Relaxed structures: R-3m Ba2NF(01-12) on P-3m1 CaMg2Bi2(0001)

2 cells of Ba2NF(01-12) on 3 of CaMg2Bi2(0001), with [20-2-1] along [1-100]; the film is strained by +3.1% and +2.0% in the plane and −2.2% along its normal. The learned potential PET-MAD placed the film on the substrate, for up to three pairs of terminations. DFT then relaxed up to 6 Å on each side of the interface, with the rest of the substrate held and the rest of the film rigid, and the same atoms of each slab alone.

The interface (28 Ba, 18 Bi, 9 Ca, 14 F, 18 Mg and 14 N atoms), relaxed in r2SCAN+rVV10:
101
Lattice="0 8.1997 0 -7.1012 -4.0998 0 0 0 57.6" pbc="T T F"
Mg -4.735 -2.73 6.542
Mg -2.368 1.37 6.542
Mg -0.001 5.47 6.542
Bi -7.1 -1.364 7.161
Bi -2.366 -1.364 7.161
Bi -4.733 2.736 7.161
Ca -4.729 0.002 9.13
Ca -7.096 4.101 9.13
Ca -2.362 4.101 9.13
Bi -4.734 -2.733 10.989
Bi -2.367 1.367 10.989
Bi 0 5.466 10.989
Mg -2.367 -1.367 11.982
Mg -4.734 2.733 11.982
Mg 0 2.733 11.982
Mg -4.734 -2.733 13.952
Mg -2.367 1.367 13.952
Mg 0 5.466 13.952
Bi -2.367 -1.367 14.945
Bi -4.734 2.733 14.945
Bi 0 2.733 14.945
Ca -4.734 0 16.792
Ca 0 0 16.792
Ca -2.367 4.1 16.792
Bi -4.734 -2.733 18.64
Bi -2.367 1.367 18.64
Bi 0 5.466 18.64
Mg -2.367 -1.367 19.633
Mg -4.734 2.733 19.633
Mg 0 2.733 19.633
Mg -4.734 -2.733 21.602
Mg -2.367 1.367 21.602
Mg 0 5.466 21.602
Bi -4.723 2.728 22.535
Bi -0.002 2.737 22.588
Bi -2.37 -1.368 22.68
Ca -6.96 4.103 24.383
Ca -4.848 0.143 24.464
Ca -2.417 3.922 24.474
Mg -2.356 6.81 26.059
Bi -4.773 5.335 26.259
Bi -6.942 1.514 26.494
Bi -2.431 1.398 26.577
Mg -7.065 -1.271 26.833
Mg -4.225 2.83 28.4
Ba -0.193 7.973 29.278
Ba -3.4 6.031 29.422
N -4.64 3.726 30.138
N -1.187 6.13 30.765
F -4.544 -0.59 31.121
F -0.943 1.494 31.109
Ba -5.88 1.626 31.922
Ba -2.17 3.725 32.013
Ba -5.638 -2.788 32.346
Ba -2.154 -0.553 32.544
F -6.873 -0.566 33.58
F -3.267 1.742 33.71
N -3.359 5.5 33.83
N -6.798 3.485 33.905
Ba -4.393 -0.85 35.392
Ba -0.842 1.2 35.392
Ba -4.507 3.656 35.445
Ba -0.957 5.706 35.445
N -5.625 -2.707 36.997
N -2.074 -0.657 36.997
F -5.627 1.391 36.995
F -2.076 3.441 36.995
Ba -6.748 -0.871 38.571
Ba -3.197 1.179 38.571
Ba -6.862 3.635 38.625
Ba -3.312 5.685 38.625
N -4.429 -0.678 40.177
N -0.879 1.372 40.177
F -4.431 3.42 40.175
F -0.88 5.47 40.175
Ba -5.667 -2.536 41.805
Ba -2.116 -0.486 41.805
Ba -5.552 1.158 41.751
Ba -2.002 3.208 41.751
N -6.784 -0.699 43.357
N -3.234 1.351 43.357
F -6.786 3.399 43.355
F -3.236 5.449 43.355
Ba -4.357 3.187 44.931
Ba -0.806 5.237 44.931
Ba -4.471 -0.507 44.984
Ba -0.92 1.543 44.984
N -5.567 1.313 46.476
N -2.017 3.363 46.476
F -5.47 -2.959 46.705
F -1.92 -0.909 46.705
Ba -6.746 -0.753 47.971
Ba -3.195 1.297 47.971
Ba -6.625 3.088 48.372
Ba -3.075 5.138 48.372
F -4.381 -0.743 49.451
F -0.83 1.307 49.451
N -4.065 2.865 49.839
N -0.514 4.915 49.839
Ba -5.403 1.052 51.087
Ba -1.852 3.102 51.087

The strained slab of R-3m Ba2NF(01-12) alone (28 Ba, 14 F and 14 N atoms), relaxed in r2SCAN+rVV10:
56
Lattice="0 8.1997 0 -7.1012 -4.0998 0 0 0 35.84" pbc="T T F"
Ba -7.029 3.768 7.045
Ba -3.477 5.816 7.045
N -4.802 4.015 8.279
N -1.249 6.066 8.279
F -4.479 -0.624 8.684
F -0.929 1.428 8.686
Ba -5.788 1.702 9.768
Ba -2.237 3.751 9.771
Ba -5.695 -2.626 10.142
Ba -2.144 -0.576 10.142
F -6.938 -0.406 11.38
F -3.382 1.646 11.381
N -6.834 3.472 11.603
N -3.284 5.523 11.604
Ba -4.398 -0.832 13.122
Ba -0.847 1.218 13.122
Ba -4.512 3.674 13.176
Ba -0.962 5.724 13.176
N -5.63 -2.689 14.728
N -2.079 -0.639 14.728
F -5.632 1.41 14.726
F -2.081 3.46 14.726
Ba -6.753 -0.852 16.302
Ba -3.202 1.198 16.302
Ba -6.867 3.653 16.356
Ba -3.317 5.703 16.356
N -4.434 -0.66 17.907
N -0.884 1.39 17.907
F -4.436 3.439 17.906
F -0.886 5.489 17.906
Ba -5.672 -2.517 19.535
Ba -2.121 -0.467 19.535
Ba -5.557 1.177 19.482
Ba -2.007 3.227 19.482
N -6.79 -0.681 21.087
N -3.239 1.369 21.087
F -6.791 3.418 21.085
F -3.241 5.468 21.085
Ba -4.476 -0.488 22.715
Ba -0.926 1.562 22.715
Ba -4.362 3.206 22.661
Ba -0.811 5.256 22.661
N -5.572 1.332 24.207
N -2.022 3.382 24.207
F -5.475 -2.94 24.436
F -1.925 -0.89 24.436
Ba -6.751 -0.734 25.702
Ba -3.201 1.316 25.702
Ba -6.63 3.106 26.102
Ba -3.08 5.156 26.102
F -4.386 -0.725 27.182
F -0.836 1.325 27.182
N -4.07 2.884 27.569
N -0.519 4.934 27.569
Ba -5.408 1.07 28.817
Ba -1.857 3.12 28.817
